Relaxed point defects in C6SH4Br2 (P21/c)

Each is one defect in a periodic cell, named by the atoms that it adds and removes. Nearby atoms may have rearranged, and its site needn't be the most stable one. Unless it was free, the lattice is the bulk crystal's, which may come from another functional.

One H vacancy (Br24C72H47S12, charge +1), loosely relaxed in r2SCAN+rVV10:
155
Lattice="0 -11.7668 0 -12.2536 0 -0.5214 0.5947 0 -15.4606" pbc="T T T"
C -9.663 -0.514 -15.895
C -7.488 -11.19 -15.802
C -9.697 -8.37 -15.837
C -7.503 -3.324 -15.767
C -3.497 -3.86 -15.54
C -1.466 -7.969 -15.437
H -4.588 -9.365 -15.265
H -4.516 -0.808 -15.261
H -0.389 -2.449 -15.191
H -0.474 -11.067 -15.124
H -4.382 -4.101 -14.961
C -2.501 -0.058 -15.046
C -2.59 -8.621 -14.909
C -2.396 -3.231 -14.944
H -0.584 -7.784 -14.832
C -9.724 -4.458 -14.569
C -9.611 -8.428 -14.456
C -7.521 -7.323 -14.463
C -9.651 -0.56 -14.51
C -7.54 -11.266 -14.42
C -7.615 -3.398 -14.389
C -8.713 -3.969 -13.753
C -8.542 -7.921 -13.732
Br -11.265 -5.205 -13.728
C -8.608 -0.07 -13.741
Br -11.147 -1.269 -13.567
Br -11.024 -9.266 -13.483
Br -6.024 -6.633 -13.521
Br -6.126 -10.577 -13.364
Br -6.232 -2.681 -13.301
S -2.525 -2.734 -13.272
S -2.548 -0.103 -13.322
S -2.67 -9.159 -13.247
H -1.201 -2.74 -12.992
H -1.362 -8.959 -12.946
H -8.496 -7.994 -12.652
H -8.774 -4.018 -12.672
H -8.624 -0.121 -12.659
H -2.766 -6.004 -11.115
H -2.78 -1.973 -10.955
H -2.795 -10.062 -10.909
H -10.002 -5.57 -10.866
H -9.985 -9.364 -10.784
H -9.98 -1.575 -10.812
S -8.773 -6.057 -10.618
S -8.785 -2.142 -10.576
S -8.821 -9.983 -10.536
Br -5.264 -4.69 -10.338
Br -5.288 -8.681 -10.228
Br -0.241 -7.219 -10.234
Br -5.307 -0.765 -10.2
Br -0.242 -3.21 -10.089
Br -0.217 -11.102 -9.987
C -2.761 -5.955 -10.033
C -2.78 -1.965 -9.876
C -2.785 -9.932 -9.837
C -1.704 -6.455 -9.287
C -3.817 -5.384 -9.332
C -3.854 -9.341 -9.177
C -3.858 -1.436 -9.182
C -1.716 -10.373 -9.071
C -1.722 -2.475 -9.141
C -8.857 -5.946 -8.87
C -8.894 -9.849 -8.792
H -10.819 -5.024 -8.767
C -8.857 -2.039 -8.828
H -10.835 -8.886 -8.698
H -10.796 -1.073 -8.723
H -6.964 -10.805 -8.563
H -6.905 -6.859 -8.647
H -6.928 -3 -8.61
C -9.967 -5.402 -8.213
C -9.953 -1.471 -8.17
C -7.81 -10.348 -8.061
C -9.991 -9.275 -8.139
C -7.76 -6.424 -8.141
C -7.772 -2.545 -8.102
C -1.667 -6.408 -7.902
C -3.84 -5.313 -7.948
C -3.895 -9.225 -7.798
C -1.704 -2.46 -7.757
C -3.898 -1.395 -7.799
C -1.701 -10.281 -7.689
H -0.824 -6.818 -7.356
H -4.677 -4.856 -7.43
H -4.741 -8.76 -7.305
H -4.747 -0.965 -7.278
C -2.754 -5.833 -7.232
H -0.864 -2.873 -7.208
H -0.856 -10.651 -7.119
C -2.813 -9.713 -7.054
C -2.806 -1.912 -7.089
C -9.966 -9.212 -6.755
C -7.796 -6.341 -6.758
C -9.941 -5.345 -6.828
C -9.926 -1.416 -6.787
C -7.844 -10.256 -6.68
C -7.804 -2.461 -6.719
C -8.874 -5.801 -6.07
C -8.909 -9.686 -5.992
C -8.869 -1.895 -6.028
Br -11.438 -4.623 -5.902
Br -11.411 -0.656 -5.87
Br -11.465 -8.471 -5.842
Br -6.392 -10.931 -5.668
Br -6.332 -6.98 -5.735
Br -6.344 -3.133 -5.711
S -2.817 -5.74 -5.479
S -2.915 -9.586 -5.308
H -1.617 -6.302 -5.252
S -2.887 -1.859 -5.339
H -1.65 -2.336 -5.114
H -1.686 -10.065 -5.047
H -8.875 -5.746 -4.989
H -8.911 -9.622 -4.911
H -8.868 -1.836 -4.946
H -3.031 -11.662 -3.459
H -2.865 -4.045 -3.26
H -3.234 -7.491 -3.153
H -10.041 -4.438 -3.159
H -10.205 -0.454 -3.101
H -10.352 -8.341 -3.041
S -9.055 -11.585 -2.827
S -9.258 -7.599 -2.82
S -8.927 -3.766 -2.832
Br -5.788 -8.86 -2.65
Br -5.621 -1.087 -2.703
Br -0.29 -2.757 -2.571
Br -0.445 -10.566 -2.512
C -3.043 -11.714 -2.375
Br -5.462 -4.989 -2.308
C -2.894 -3.832 -2.196
C -3.218 -7.804 -2.114
Br -0.631 -6.663 -2.071
C -4.156 -0.448 -1.703
C -1.957 -11.284 -1.619
C -4.302 -8.473 -1.556
C -1.819 -3.224 -1.557
C -4.012 -4.159 -1.434
C -2.118 -7.558 -1.301
C -9.155 -11.707 -1.081
C -9.247 -7.754 -1.074
H -11.068 -4.824 -1.09
C -9.13 -3.85 -1.093
H -11.088 -0.919 -1.003
H -11.136 -8.802 -0.903
H -7.34 -6.74 -0.918
H -7.241 -10.727 -0.846
H -7.234 -2.86 -0.77
C -10.261 -4.415 -0.493
C -8.15 -7.224 -0.384
C -4.218 -0.47 -0.318
C -1.938 -11.372 -0.238
C -4.318 -8.867 -0.229
C -1.833 -2.926 -0.206

One H vacancy (Br24C72H47S12, charge -1), loosely relaxed in r2SCAN+rVV10:
155
Lattice="0 -11.7668 0 -12.2536 0 -0.5214 0.5947 0 -15.4606" pbc="T T T"
C -9.697 -8.307 -15.895
C -3.562 -8.445 -15.621
C -3.57 -4.508 -15.629
C -1.33 -11.408 -15.454
C -1.399 -7.346 -15.536
C -3.485 -0.754 -15.545
H -4.396 -8.926 -15.121
H -4.42 -4.949 -15.121
H -4.293 -1.282 -15.052
H -0.564 -6.941 -14.974
H -0.592 -2.988 -14.987
H -0.468 -11.066 -14.892
C -2.486 -7.937 -14.883
C -2.515 -3.963 -14.875
C -2.378 -0.314 -14.793
C -9.565 -0.563 -14.587
C -7.415 -11.341 -14.464
C -9.659 -8.405 -14.513
C -9.718 -4.461 -14.55
C -7.554 -3.499 -14.456
C -7.516 -7.397 -14.443
C -8.583 -7.964 -13.757
C -8.644 -4.036 -13.782
C -8.502 -0.134 -13.804
Br -11.262 -5.121 -13.656
Br -11.126 -1.23 -13.737
Br -11.142 -9.173 -13.606
Br -5.951 -10.739 -13.419
Br -6.042 -6.754 -13.441
Br -6.071 -2.901 -13.443
S -2.571 -8.074 -13.14
S -2.592 -3.926 -13.131
H -2.435 -2.292 -13.101
S -2.284 -0.613 -13.077
H -1.371 -7.529 -12.883
H -8.57 -8.056 -12.679
H -8.655 -4.108 -12.702
H -8.52 -0.23 -12.726
H -2.691 -10.132 -11.033
H -2.771 -6.023 -11.047
H -2.815 -2.168 -10.979
H -9.962 -9.546 -10.85
H -9.997 -5.53 -10.881
H -10.077 -1.723 -10.811
S -8.741 -10.035 -10.58
S -8.815 -6.115 -10.614
S -8.851 -2.207 -10.562
Br -5.22 -8.75 -10.338
Br -5.316 -4.769 -10.293
Br -5.338 -0.871 -10.252
Br -0.23 -7.206 -10.106
Br -0.135 -11.169 -10.037
C -2.705 -10 -9.956
C -2.78 -5.979 -9.964
Br -0.249 -3.277 -10.038
C -2.811 -2.085 -9.901
C -3.774 -9.403 -9.296
C -3.851 -5.418 -9.277
C -1.651 -10.431 -9.161
C -1.725 -6.451 -9.197
C -3.879 -1.51 -9.224
C -1.746 -2.531 -9.132
C -8.892 -5.965 -8.871
C -8.841 -9.887 -8.836
H -10.791 -8.944 -8.754
H -10.837 -5.008 -8.772
C -8.917 -2.05 -8.816
H -10.86 -1.096 -8.708
H -6.904 -10.821 -8.589
H -6.959 -6.91 -8.641
H -6.985 -3.001 -8.593
C -9.944 -9.317 -8.189
C -9.988 -5.389 -8.216
C -10.005 -1.469 -8.155
C -7.755 -10.365 -8.093
C -7.803 -6.452 -8.137
C -7.822 -2.532 -8.087
C -3.822 -9.261 -7.919
C -3.881 -5.319 -7.897
C -1.641 -10.317 -7.78
C -1.698 -6.378 -7.813
C -3.91 -1.386 -7.845
C -1.722 -2.435 -7.749
H -4.673 -8.786 -7.442
H -4.728 -4.863 -7.394
H -4.758 -0.924 -7.35
H -0.852 -6.764 -7.254
H -0.797 -10.678 -7.201
C -2.748 -9.732 -7.156
C -2.793 -5.802 -7.161
H -0.873 -2.808 -7.186
C -2.821 -1.859 -7.104
C -9.921 -9.231 -6.807
C -7.828 -6.345 -6.756
C -9.952 -5.307 -6.833
C -9.959 -1.376 -6.773
C -7.792 -10.256 -6.713
C -7.833 -2.412 -6.707
C -8.89 -5.767 -6.07
C -8.862 -9.684 -6.035
C -8.889 -1.828 -6.016
Br -11.421 -8.48 -5.901
Br -11.443 -4.559 -5.913
Br -11.443 -0.625 -5.846
Br -6.333 -10.905 -5.688
Br -6.368 -7 -5.737
Br -6.37 -3.068 -5.691
S -2.849 -9.54 -5.415
S -2.873 -5.641 -5.417
S -2.908 -1.686 -5.361
H -1.692 -10.158 -5.112
H -1.69 -6.218 -5.144
H -1.725 -2.261 -5.082
H -8.862 -9.596 -4.954
H -8.884 -5.684 -4.989
H -8.874 -1.738 -4.936
H -3.078 -7.662 -3.305
H -3.069 -3.799 -3.327
H -3.117 -11.499 -3.2
H -10.197 -0.095 -3.151
H -10.342 -8.094 -3.084
H -10.358 -4.084 -3.121
S -8.938 -11.491 -2.883
S -9.106 -3.683 -2.862
S -9.128 -7.581 -2.837
Br -5.582 -9.004 -2.563
Br -5.586 -5.108 -2.57
Br -5.579 -1.173 -2.482
Br -0.53 -6.513 -2.368
Br -0.533 -2.617 -2.404
Br -0.523 -10.421 -2.282
C -3.075 -7.744 -2.225
C -3.068 -3.864 -2.247
C -3.076 -11.655 -2.129
C -4.131 -8.332 -1.54
C -2.022 -7.271 -1.457
C -4.123 -4.441 -1.549
C -2.025 -3.372 -1.474
C -4.102 -0.54 -1.451
C -2.002 -11.228 -1.362
C -9.046 -11.657 -1.138
C -9.194 -7.741 -1.091
C -9.207 -3.837 -1.115
H -11.006 -0.801 -1.092
H -11.15 -8.671 -0.988
H -11.192 -4.701 -1.039
H -7.093 -10.761 -0.86
H -7.244 -6.826 -0.867
H -7.237 -2.97 -0.869
C -10.328 -4.371 -0.472
C -10.159 -0.454 -0.509
C -7.957 -11.207 -0.381
C -8.093 -7.277 -0.363
C -8.105 -3.396 -0.377
C -2.01 -3.408 -0.093

One Br vacancy (Br23C72H48S12, charge +1), loosely relaxed in r2SCAN+rVV10:
155
Lattice="0 -11.7668 0 -12.2536 0 -0.5214 0.5947 0 -15.4606" pbc="T T T"
C -9.73 -0.497 -15.887
C -3.57 -8.438 -15.611
C -3.544 -4.486 -15.627
C -1.364 -7.411 -15.507
C -1.358 -3.416 -15.536
H -4.467 -0.976 -15.17
H -4.433 -8.869 -15.113
H -4.386 -4.953 -15.126
H -0.473 -11.056 -15.028
H -0.511 -3.04 -14.973
C -2.479 -7.966 -14.866
H -0.522 -7.03 -14.939
C -2.457 -3.996 -14.888
C -2.55 -0.02 -14.914
C -9.632 -8.43 -14.556
C -9.626 -4.506 -14.523
C -9.681 -0.604 -14.507
C -7.562 -11.321 -14.442
C -7.51 -7.392 -14.443
C -7.503 -3.469 -14.432
C -8.579 -7.977 -13.774
C -8.564 -4.056 -13.753
C -8.612 -0.148 -13.75
Br -11.129 -9.198 -13.656
Br -11.112 -5.274 -13.613
Br -11.175 -1.351 -13.596
Br -6.099 -10.669 -13.426
Br -6.065 -6.743 -13.405
Br -6.047 -2.815 -13.409
S -2.556 -0.285 -13.201
S -2.587 -8.099 -13.124
S -2.546 -4.138 -13.145
H -1.591 -11.179 -12.891
H -1.3 -3.7 -12.886
H -1.36 -7.62 -12.848
H -8.586 -8.072 -12.695
H -8.556 -4.155 -12.674
H -8.598 -0.242 -12.671
H -2.838 -10.008 -11.03
H -2.794 -6.097 -11.037
H -2.767 -2.197 -10.999
H -10.021 -9.548 -10.827
H -10.002 -5.635 -10.82
H -10 -1.721 -10.844
S -8.808 -10.067 -10.57
S -8.786 -6.144 -10.557
S -8.782 -2.221 -10.571
Br -5.336 -8.695 -10.268
Br -5.305 -4.781 -10.285
Br -5.287 -0.871 -10.289
Br -0.275 -11.137 -10.145
Br -0.227 -7.218 -10.114
C -2.816 -9.926 -9.951
C -2.783 -6.011 -9.957
Br -0.215 -3.304 -10.044
C -2.772 -2.102 -9.92
C -3.873 -9.346 -9.257
C -3.845 -5.432 -9.27
C -3.844 -1.523 -9.251
C -1.742 -10.377 -9.198
C -1.715 -6.463 -9.196
C -1.714 -2.552 -9.143
C -8.877 -9.9 -8.83
C -8.862 -5.978 -8.818
C -8.873 -2.049 -8.833
H -10.818 -1.09 -8.766
H -10.818 -8.934 -8.74
H -10.808 -5.022 -8.73
H -6.947 -10.854 -8.597
H -6.928 -6.923 -8.582
H -6.944 -2.999 -8.576
C -9.969 -9.312 -8.181
C -9.957 -5.394 -8.171
C -9.973 -1.462 -8.198
C -7.785 -10.381 -8.096
C -7.769 -6.454 -8.083
C -7.789 -2.526 -8.086
C -3.88 -9.223 -7.878
C -3.866 -5.314 -7.89
C -3.887 -1.406 -7.872
C -1.69 -10.284 -7.817
C -1.674 -6.372 -7.814
C -1.696 -2.462 -7.76
H -4.712 -8.75 -7.366
H -4.706 -4.85 -7.385
H -4.735 -0.94 -7.38
H -0.834 -10.661 -7.267
H -0.821 -6.745 -7.257
C -2.779 -9.702 -7.157
C -2.771 -5.795 -7.159
H -0.854 -2.839 -7.19
C -2.805 -1.888 -7.125
C -9.929 -9.211 -6.8
C -9.918 -5.293 -6.789
C -9.949 -1.362 -6.816
C -7.807 -10.251 -6.718
C -7.792 -6.327 -6.704
C -7.827 -2.397 -6.708
C -8.864 -9.663 -6.034
C -8.853 -5.742 -6.022
C -8.894 -1.81 -6.035
Br -11.409 -8.44 -5.883
Br -11.408 -4.536 -5.874
Br -11.456 -0.609 -5.923
Br -6.349 -10.906 -5.699
Br -6.333 -6.977 -5.685
Br -6.378 -3.054 -5.678
S -2.836 -9.542 -5.412
S -2.84 -5.646 -5.416
S -2.911 -1.758 -5.38
H -1.564 -9.927 -5.187
H -1.607 -6.125 -5.169
H -1.666 -2.194 -5.114
H -8.852 -9.565 -4.956
H -8.896 -1.716 -4.957
H -8.844 -5.644 -4.944
H -3.213 -11.34 -3.351
H -3.017 -7.727 -3.287
H -3.042 -3.716 -3.309
H -10.219 -8.147 -3.144
H -10.272 -4.202 -3.107
H -10.308 -0.43 -3.096
S -9.038 -7.578 -2.851
S -9.236 -11.443 -2.827
S -9.079 -3.648 -2.83
Br -5.577 -8.975 -2.561
Br -5.557 -5.035 -2.571
Br -5.619 -1.127 -2.618
Br -0.492 -2.579 -2.374
C -3.112 -11.615 -2.302
Br -0.474 -6.591 -2.338
C -3.024 -7.811 -2.207
C -3.041 -3.796 -2.229
C -4.158 -0.516 -1.6
C -4.115 -8.349 -1.531
C -4.107 -4.377 -1.547
C -1.983 -3.335 -1.458
C -2.156 -11.231 -1.444
C -1.966 -7.351 -1.431
C -9.245 -11.665 -1.086
H -11.086 -8.708 -1.052
C -9.142 -7.749 -1.112
C -9.161 -3.821 -1.09
H -11.105 -4.781 -1.007
H -11.176 -0.874 -0.984
H -7.314 -10.708 -0.866
H -7.215 -6.798 -0.849
H -7.229 -2.876 -0.848
C -10.245 -8.335 -0.478
C -8.147 -11.186 -0.361
C -8.062 -7.268 -0.361
C -10.256 -4.406 -0.444
C -8.072 -3.343 -0.35
C -4.202 -0.543 -0.214
C -1.988 -11.241 -0.114

One Br vacancy (Br23C72H48S12, charge -1), loosely relaxed in r2SCAN+rVV10:
155
Lattice="0 -11.7668 0 -12.2536 0 -0.5214 0.5947 0 -15.4606" pbc="T T T"
C -9.615 -4.409 -15.891
C -10.082 -0.358 -15.852
C -3.508 -8.376 -15.618
C -3.461 -4.484 -15.616
C -1.286 -7.393 -15.518
C -1.366 -11.278 -15.366
H -4.439 -0.991 -15.248
H -4.38 -8.79 -15.125
H -4.306 -4.939 -15.11
H -0.428 -7.042 -14.955
H -0.416 -3.059 -14.992
C -2.414 -7.915 -14.878
C -2.366 -4.002 -14.89
C -2.526 -0.072 -14.823
C -7.716 -11.284 -14.702
H -0.576 -10.917 -14.714
C -9.639 -8.336 -14.526
C -7.516 -7.324 -14.493
C -9.576 -4.474 -14.509
C -9.811 -0.584 -14.515
C -7.459 -3.427 -14.448
C -8.641 -0.173 -13.895
Br -6.142 -10.661 -13.846
C -8.576 -7.861 -13.771
C -8.512 -4.007 -13.752
Br -11.118 -9.085 -13.56
Br -11.056 -5.231 -13.579
Br -6.019 -6.672 -13.503
Br -5.988 -2.768 -13.454
Br -11.155 -1.392 -13.427
S -2.527 -8.023 -13.131
S -2.432 -4.145 -13.143
S -2.782 -0.227 -13.093
H -1.292 -7.569 -12.863
H -1.248 -3.562 -12.894
H -8.454 -0.342 -12.841
H -1.566 -11.571 -12.711
H -8.562 -7.909 -12.69
H -8.495 -4.092 -12.673
H -2.783 -9.981 -11.08
H -9.888 -9.517 -10.951
H -2.76 -6.074 -10.997
H -2.752 -2.166 -11.021
H -9.806 -1.645 -10.911
H -9.928 -5.561 -10.801
S -8.721 -10.107 -10.644
S -8.658 -2.259 -10.58
S -8.749 -6.147 -10.533
Br -5.304 -8.692 -10.339
Br -5.274 -0.866 -10.259
Br -5.276 -4.773 -10.246
Br -0.224 -11.114 -10.142
Br -0.198 -7.19 -10.076
Br -0.193 -3.303 -10.088
C -2.78 -9.907 -9.999
C -2.755 -5.995 -9.916
C -2.746 -2.088 -9.94
C -3.851 -9.344 -9.315
C -1.72 -10.364 -9.231
C -1.69 -6.45 -9.153
C -3.82 -5.426 -9.227
C -1.686 -2.551 -9.175
C -3.808 -1.515 -9.249
C -8.828 -9.929 -8.901
H -10.776 -8.978 -8.855
H -10.752 -1.119 -8.854
C -8.825 -5.991 -8.788
C -8.805 -2.07 -8.844
H -10.76 -5.018 -8.69
H -6.895 -10.862 -8.62
H -6.892 -6.932 -8.559
H -6.887 -3.015 -8.506
C -9.94 -9.353 -8.276
C -9.929 -1.487 -8.251
C -7.753 -10.404 -8.14
C -7.74 -6.482 -8.053
C -9.918 -5.415 -8.133
C -7.753 -2.545 -8.053
C -3.886 -9.242 -7.934
C -3.836 -1.412 -7.868
C -1.693 -10.29 -7.848
C -1.656 -6.37 -7.77
C -3.848 -5.321 -7.846
C -1.653 -2.476 -7.793
H -4.732 -8.787 -7.431
H -4.681 -0.956 -7.362
H -0.844 -10.671 -7.291
H -4.693 -4.866 -7.34
C -2.795 -9.724 -7.199
H -0.804 -6.748 -7.215
H -0.803 -2.856 -7.236
C -2.755 -5.803 -7.114
C -2.746 -1.9 -7.136
C -9.943 -9.267 -6.892
C -9.964 -1.382 -6.87
C -7.818 -10.291 -6.761
C -7.777 -6.396 -6.671
C -9.895 -5.358 -6.748
C -7.846 -2.412 -6.676
C -8.9 -9.723 -6.1
Br -11.516 -0.647 -6.055
Br -11.454 -8.519 -6.013
C -8.848 -5.843 -5.979
C -8.937 -1.823 -6.046
Br -11.387 -4.593 -5.842
Br -6.384 -10.936 -5.7
Br -6.314 -7.05 -5.662
Br -6.426 -3.069 -5.601
S -2.886 -9.603 -5.453
S -2.829 -5.664 -5.37
S -2.819 -1.752 -5.393
H -1.63 -10.017 -5.209
H -1.611 -6.169 -5.11
H -1.638 -2.34 -5.134
H -8.924 -9.648 -5.02
H -8.988 -1.71 -4.97
H -8.863 -5.823 -4.895
H -2.94 -7.722 -3.296
H -2.986 -3.722 -3.305
H -2.747 -11.539 -3.212
H -10.235 -4.286 -3.084
H -9.656 -9.654 -2.87
S -9.079 -7.896 -2.884
S -10.142 -11.096 -2.837
S -9.039 -3.726 -2.838
Br -5.381 -1.041 -2.685
Br -5.544 -8.895 -2.538
Br -5.514 -5.019 -2.532
Br -0.411 -2.601 -2.382
Br -0.331 -6.723 -2.347
C -2.954 -7.78 -2.215
C -2.972 -3.81 -2.226
C -2.845 -11.616 -2.134
H -0.911 -10.765 -1.703
C -3.984 -0.405 -1.569
C -4.053 -8.297 -1.539
C -4.037 -4.377 -1.536
C -1.9 -3.357 -1.47
C -1.885 -7.346 -1.444
C -1.828 -11.185 -1.286
C -9.733 -11.44 -1.175
H -7.78 -10.514 -1.183
C -9.161 -7.808 -1.151
C -9.121 -3.83 -1.093
H -11.114 -8.727 -0.992
H -11.05 -4.816 -0.983
H -7.22 -6.879 -0.938
H -7.201 -2.855 -0.88
H -11.623 -0.66 -0.824
C -8.517 -11.044 -0.59
C -10.273 -8.316 -0.445
C -8.078 -7.282 -0.413
C -8.037 -3.32 -0.368
C -4.137 -0.543 -0.199
C -1.862 -3.437 -0.086

One interstitial C atom (Br24C73H48S12, charge +2), loosely relaxed in r2SCAN+rVV10:
157
Lattice="0 -11.7668 0 -12.2536 0 -0.5214 0.5947 0 -15.4606" pbc="T T T"
C -9.72 -8.329 -15.85
C -9.74 -4.4 -15.832
C -7.533 -3.381 -15.769
C -9.795 -0.502 -15.804
C -7.524 -7.288 -15.749
C -3.596 -8.392 -15.596
C -3.639 -4.493 -15.625
C -1.386 -7.362 -15.47
C -1.479 -3.373 -15.545
H -4.479 -1.234 -15.515
H -4.432 -8.888 -15.115
H -4.459 -4.998 -15.124
H -0.63 -2.993 -14.986
H -0.519 -7.048 -14.897
C -2.547 -4.005 -14.895
C -2.491 -7.963 -14.842
C -7.529 -11.315 -14.503
C -9.684 -8.464 -14.472
C -9.669 -4.54 -14.456
C -7.544 -7.452 -14.373
C -7.528 -3.53 -14.393
C -9.653 -0.613 -14.429
H -1.205 -11.323 -13.915
S -2.353 -0.258 -13.946
C -8.528 -0.159 -13.752
C -8.609 -8.044 -13.701
C -8.58 -4.122 -13.703
Br -5.973 -10.723 -13.607
Br -11.178 -9.251 -13.594
Br -11.14 -5.314 -13.535
Br -6.046 -2.883 -13.406
Br -11.064 -1.385 -13.411
Br -6.087 -6.831 -13.34
S -2.592 -4.202 -13.156
S -2.566 -8.198 -13.115
H -1.359 -3.722 -12.912
H -1.385 -7.624 -12.825
H -8.425 -0.277 -12.679
H -8.594 -8.162 -12.624
H -8.549 -4.244 -12.627
H -2.786 -6.146 -11.117
H -2.734 -2.196 -11.09
H -9.933 -9.461 -10.9
H -10.018 -5.597 -10.773
H -9.899 -1.846 -10.824
S -8.653 -2.305 -10.61
S -8.833 -10.153 -10.549
S -8.81 -6.123 -10.509
Br -5.31 -4.878 -10.355
Br -5.209 -0.834 -10.333
H -2.663 -10.142 -10.228
Br -0.228 -7.301 -10.2
Br -0.181 -3.365 -10.178
C -2.772 -6.067 -10.037
C -2.72 -2.119 -10.009
Br -0.052 -11.207 -9.512
Br -5.152 -8.866 -9.369
C -1.697 -6.517 -9.286
C -3.839 -5.51 -9.342
C -1.657 -2.596 -9.255
C -3.772 -1.529 -9.315
C -2.608 -10.076 -9.147
C -8.679 -2.186 -8.87
C -8.964 -9.902 -8.823
H -10.784 -8.72 -8.841
C -8.853 -5.903 -8.776
H -10.776 -4.895 -8.692
H -6.719 -3.094 -8.705
H -10.64 -1.268 -8.712
H -7.156 -11.038 -8.477
C -1.48 -10.527 -8.468
H -6.947 -6.902 -8.531
C -3.661 -9.536 -8.425
C -10.004 -9.17 -8.237
C -7.555 -2.651 -8.174
C -9.767 -1.633 -8.183
C -9.927 -5.273 -8.131
C -7.955 -10.457 -8.027
C -7.77 -6.399 -8.038
C -3.859 -5.409 -7.96
C -1.654 -6.43 -7.905
C -1.609 -2.502 -7.874
C -3.783 -1.411 -7.934
H -0.793 -6.794 -7.355
H -4.705 -4.963 -7.45
H -4.616 -0.934 -7.425
H -0.755 -2.881 -7.322
C -2.754 -5.875 -7.243
C -2.686 -1.9 -7.214
C -1.364 -10.443 -7.084
C -3.615 -9.456 -7.034
C -9.991 -9.013 -6.861
C -9.876 -5.152 -6.753
C -7.542 -2.552 -6.794
C -9.684 -1.538 -6.805
C -7.987 -10.238 -6.662
C -7.782 -6.258 -6.662
H -0.463 -10.772 -6.58
H -4.434 -9.015 -6.475
C -2.457 -9.91 -6.403
C -8.594 -1.989 -6.077
C -8.999 -9.519 -6.035
Br -11.362 -7.961 -6.04
C -8.82 -5.624 -5.985
Br -11.131 -0.748 -5.853
Br -11.365 -4.389 -5.839
Br -6.053 -3.199 -5.825
Br -6.61 -10.954 -5.585
Br -6.368 -6.989 -5.63
S -2.82 -5.782 -5.481
S -2.703 -1.709 -5.471
H -1.488 -5.794 -5.284
H -1.465 -2.181 -5.248
H -9.001 -9.356 -4.965
H -8.559 -1.904 -4.998
H -8.811 -5.528 -4.905
H -1.197 -8.709 -4.813
S -2.388 -9.37 -4.661
H -4.182 -11.461 -3.963
C -1.811 -10.337 -3.293
H -3.233 -3.566 -3.302
H -3.214 -7.246 -3.194
H -10.431 -7.836 -3.014
H -10.463 -4.034 -3.011
H -10.167 -0.854 -3.034
C -3.92 -11.558 -2.916
Br -0.005 -10.252 -2.856
S -9.462 -11.483 -2.809
S -9.134 -7.57 -2.776
S -9.207 -3.62 -2.771
Br -6.275 -1.303 -2.724
Br -5.657 -8.746 -2.551
Br -5.675 -5.018 -2.557
C -2.705 -11.027 -2.434
Br -0.694 -2.374 -2.367
Br -0.573 -6.354 -2.288
C -3.208 -3.688 -2.225
C -3.148 -7.506 -2.146
C -4.721 -0.509 -2.051
C -4.196 -8.154 -1.497
C -4.238 -4.327 -1.54
C -2.144 -3.228 -1.46
C -2.046 -7.151 -1.375
C -9.357 -11.66 -1.065
C -2.365 -11.2 -1.064
H -7.425 -10.694 -0.986
H -11.168 -8.684 -0.956
C -9.217 -7.742 -1.03
C -9.243 -3.82 -1.029
H -11.206 -4.74 -0.92
H -7.283 -6.801 -0.779
H -7.289 -2.92 -0.815
H -11.279 -0.877 -0.84
H -1.448 -10.766 -0.681
C -4.41 -0.671 -0.705
C -8.22 -11.166 -0.418
C -3.229 -0.094 -0.203
